Relaxed structures from a DFT study of a vacancy of Hf next to interstitial H in HfO2 (P21/c)

They can include metastable forms and reference structures, such as a clean host or a free molecule. Learned potentials proposed many of the starting structures, and made any amorphous part.

A periodic cell (HHf47O96, charge -1), relaxed in HSEsol:
144
Lattice="-4.2175 10.3054 -5.1754 4.2175 10.3054 5.1754 11.0328 -5.1527 -5.1754" pbc="T T T"
Hf 7.589 7.542 -8.949
O 6.147 6.53 -7.979
O 6.594 3.819 -7.752
O 6.667 9.072 -7.676
O 8.439 1.736 -6.954
O 3.358 6.881 -6.964
Hf 5.117 2.858 -6.676
Hf 5.138 7.876 -6.674
Hf -0.018 7.956 -6.693
Hf 7.255 0.213 -6.266
H 8.14 4.454 -6.336
Hf 2.189 5.38 -6.257
Hf 2.205 10.514 -6.254
Hf 7.264 10.549 -6.267
O 8.988 -0.843 -6.003
O 3.865 4.303 -5.982
O 9.058 4.314 -6.05
O 3.908 9.441 -5.988
O -1.177 9.474 -5.981
O 9.048 9.586 -6.034
O 8.283 7.131 -5.701
O 10.796 -3.821 -5.352
O 5.702 1.28 -5.296
O 10.819 1.316 -5.299
O 0.604 6.486 -5.293
O 10.846 6.461 -5.261
O 0.619 11.631 -5.266
O 5.7 11.672 -5.292
O 10.797 11.67 -5.273
O 5.541 6.61 -5.139
O 1.11 8.98 -5.077
O 6.215 9.073 -5.098
O 6.082 3.732 -5.007
O 8.215 6.226 -4.603
O 8.01 0.893 -4.389
O 2.874 5.988 -4.362
O 2.907 11.166 -4.364
O 8.005 11.203 -4.385
O -2.209 11.154 -4.309
Hf 9.685 -0.202 -4.1
Hf 9.767 4.915 -4.119
Hf 4.682 4.971 -4.143
Hf -0.465 10.102 -4.092
Hf 4.632 10.097 -4.119
Hf 9.706 10.129 -4.09
Hf 9.764 15.254 -4.045
Hf 6.826 7.552 -3.774
Hf 6.797 2.373 -3.681
Hf 11.931 2.357 -3.665
Hf 1.768 7.517 -3.684
Hf 11.928 7.499 -3.655
Hf 6.845 12.691 -3.656
Hf 11.892 12.71 -3.657
Hf 1.731 12.665 -3.65
O 8.541 -1.686 -3.399
O 3.449 3.47 -3.353
O 8.5 3.532 -3.403
O -1.579 8.54 -3.434
O 3.47 8.586 -3.391
O 8.542 8.65 -3.392
O 3.438 13.755 -3.391
O 8.493 13.813 -3.373
O -1.694 13.606 -3.235
O 5.266 1.253 -2.693
O 10.346 1.265 -2.711
O 0.206 6.398 -2.708
O 10.375 6.375 -2.703
O 10.364 11.527 -2.684
O 0.146 11.557 -2.652
O 5.272 11.562 -2.704
O 5.272 16.722 -2.701
O 5.288 6.409 -2.648
O 5.754 -1.239 -2.49
O 0.677 3.916 -2.493
O 10.851 3.896 -2.498
O 10.852 9.029 -2.483
O 0.692 9.059 -2.493
O 5.779 9.052 -2.517
O 5.736 14.221 -2.49
O 5.757 3.91 -2.445
O 0.641 14.196 -2.441
O 7.631 6.768 -1.935
O 2.485 1.722 -1.778
O 7.574 1.727 -1.788
O 12.63 1.78 -1.781
O 2.487 6.868 -1.764
O 12.656 6.874 -1.789
O 2.477 12.028 -1.78
O 7.589 12.021 -1.795
O 2.475 17.185 -1.781
Hf -0.89 2.798 -1.551
Hf -0.847 7.883 -1.562
Hf 4.203 2.795 -1.51
Hf 9.271 2.811 -1.517
Hf 4.226 7.925 -1.523
Hf 9.275 7.929 -1.543
Hf 4.203 13.099 -1.52
Hf -0.896 13.104 -1.374
Hf 1.32 0.211 -1.093
Hf 1.336 5.358 -1.082
Hf 6.392 5.379 -1.083
Hf 11.5 5.362 -1.057
Hf 1.339 10.509 -1.088
Hf 6.423 10.53 -1.104
Hf 1.314 15.688 -1.062
O 8.096 4.282 -0.784
O 13.217 4.307 -0.795
O 3.05 9.449 -0.825
O 8.093 9.393 -0.795
O 3.025 14.606 -0.822
O 2.988 4.229 -0.714
O 4.809 6.45 -0.075
O 9.925 6.48 -0.116
O 4.853 11.622 -0.129
O 0.215 3.82 0.071
O 5.301 3.827 0.144
O 10.404 3.847 0.095
O 0.222 8.967 0.087
O 5.339 8.956 0.081
O 10.414 8.972 0.095
O 0.23 14.121 0.122
O 5.313 14.121 0.09
O 0.267 19.309 0.069
O 12.231 6.024 0.801
O 7.156 6.057 0.768
O 2.065 11.136 0.81
O 7.144 11.166 0.789
O 2.033 16.281 0.818
O 2.022 5.944 0.856
Hf 3.728 4.879 1.145
Hf 8.849 4.947 1.071
Hf 3.791 10.092 1.053
Hf 8.857 10.083 1.065
Hf 3.765 15.251 1.054
Hf 5.954 7.509 1.508
Hf 11.071 7.519 1.508
Hf 5.995 12.681 1.501
O 2.618 8.57 1.752
O 7.665 8.597 1.792
O 2.613 13.718 1.75
O 4.4 6.388 2.492
O 4.426 11.559 2.451
O 4.896 9.063 2.673
Hf 3.333 7.963 3.664

A periodic cell (HHf47O96, charge -3), relaxed in HSEsol:
144
Lattice="-4.2175 10.3054 -5.1754 4.2175 10.3054 5.1754 11.0328 -5.1527 -5.1754" pbc="T T T"
Hf 7.707 7.521 -8.855
O 6.167 6.411 -7.908
O 6.654 9.039 -7.709
O 6.62 3.917 -7.649
O 3.324 6.877 -6.965
O 8.437 6.881 -6.956
O 8.416 1.725 -6.945
Hf 5.055 2.802 -6.672
Hf -0.019 7.937 -6.689
Hf 5.087 7.938 -6.651
Hf 7.248 0.193 -6.251
Hf 2.198 5.37 -6.25
Hf 7.226 5.412 -6.233
Hf 2.185 10.511 -6.239
Hf 7.236 10.469 -6.232
O 9.001 -0.846 -5.998
O 3.871 4.271 -5.983
O 8.97 4.296 -5.956
O 3.806 9.379 -5.967
O -1.178 9.469 -6.004
O 9.019 9.487 -6.026
O 5.598 6.363 -5.417
O 10.799 -3.822 -5.301
O 5.703 1.336 -5.27
O 10.788 1.33 -5.275
O 0.61 6.476 -5.282
O 10.798 6.473 -5.276
O 0.612 11.627 -5.281
O 10.799 11.647 -5.267
O 5.701 11.67 -5.274
O 6.11 9.077 -5.213
O 6.213 3.82 -5.066
O 1.078 8.966 -5.063
O 8 0.84 -4.362
O 2.887 5.989 -4.354
O -2.174 11.142 -4.37
O 2.914 11.145 -4.361
O 8.038 6.021 -4.349
O 7.977 11.122 -4.341
Hf 9.717 -0.228 -4.103
Hf 9.751 4.909 -4.09
Hf 4.693 5.024 -4.079
Hf 4.679 10.03 -4.099
Hf 9.687 10.029 -4.08
Hf -0.456 10.09 -4.098
Hf 9.724 15.248 -4.098
H 8.014 6.961 -4.036
Hf 6.83 2.361 -3.665
Hf 1.747 7.51 -3.651
Hf 11.898 7.524 -3.651
Hf 1.761 12.653 -3.673
Hf 6.832 12.668 -3.676
Hf 11.894 12.655 -3.652
Hf 11.923 2.342 -3.642
O 8.726 8.449 -3.468
O 8.552 -1.723 -3.395
O 3.489 3.439 -3.4
O 8.568 3.414 -3.401
O -1.629 8.576 -3.398
O 3.432 8.568 -3.404
O -1.589 13.706 -3.412
O 3.477 13.711 -3.404
O 8.567 13.731 -3.409
O 5.269 1.242 -2.696
O 10.354 1.224 -2.686
O 0.161 6.396 -2.692
O 10.377 6.362 -2.68
O 0.196 11.55 -2.694
O 10.34 11.544 -2.68
O 5.271 11.616 -2.715
O 5.252 16.719 -2.694
O 5.743 -1.247 -2.484
O 0.685 3.915 -2.494
O 5.809 3.866 -2.488
O 10.854 3.887 -2.475
O 5.074 6.275 -2.541
O 0.65 9.062 -2.475
O 10.935 9.067 -2.479
O 0.683 14.21 -2.483
O 5.757 14.236 -2.496
O 5.625 9.185 -2.425
O 2.478 1.745 -1.768
O 7.574 1.702 -1.78
O 12.629 1.751 -1.751
O 12.662 6.879 -1.775
O 2.476 12.04 -1.765
O 7.551 12.053 -1.777
O 2.429 6.918 -1.748
O 2.456 17.216 -1.741
Hf 4.267 7.922 -1.561
Hf 9.161 7.918 -1.576
Hf -0.874 2.791 -1.529
Hf 4.213 2.807 -1.526
Hf 9.28 2.791 -1.497
O 7.546 6.868 -1.541
Hf -0.904 7.948 -1.504
Hf -0.881 13.092 -1.509
Hf 4.21 13.097 -1.525
Hf 1.318 0.217 -1.089
Hf 1.324 5.381 -1.079
Hf 6.373 5.4 -1.093
Hf 11.478 5.377 -1.065
Hf 1.339 10.51 -1.067
Hf 6.378 10.522 -1.103
Hf 1.305 15.674 -1.068
O 8.139 9.522 -0.851
O 3.037 4.313 -0.81
O 8.115 4.282 -0.801
O 13.214 4.318 -0.812
O 3.031 9.446 -0.796
O 3.042 14.628 -0.828
O 9.942 6.474 -0.092
O 4.834 11.635 -0.112
O 4.825 6.494 -0.035
O 0.25 3.818 0.082
O 5.31 3.804 0.105
O 10.426 3.838 0.103
O 0.252 8.965 0.113
O 5.341 8.975 0.127
O 10.402 8.985 0.109
O 0.261 14.124 0.091
O 5.32 14.122 0.097
O 0.248 19.288 0.113
O 2.033 5.971 0.837
O 12.232 6.016 0.812
O 2.043 11.146 0.826
O 7.122 11.147 0.831
O 2.039 16.297 0.828
O 7.068 5.922 0.908
Hf 3.782 4.936 1.081
Hf 8.834 4.949 1.069
Hf 3.77 10.077 1.064
Hf 8.846 10.088 1.064
Hf 3.768 15.243 1.068
Hf 5.96 7.503 1.518
Hf 11.043 7.522 1.508
Hf 5.996 12.68 1.504
O 2.608 8.563 1.78
O 7.693 8.556 1.753
O 2.622 13.71 1.754
O 4.391 6.393 2.513
O 4.424 11.555 2.471
O 4.885 9.055 2.701
Hf 3.322 7.935 3.679
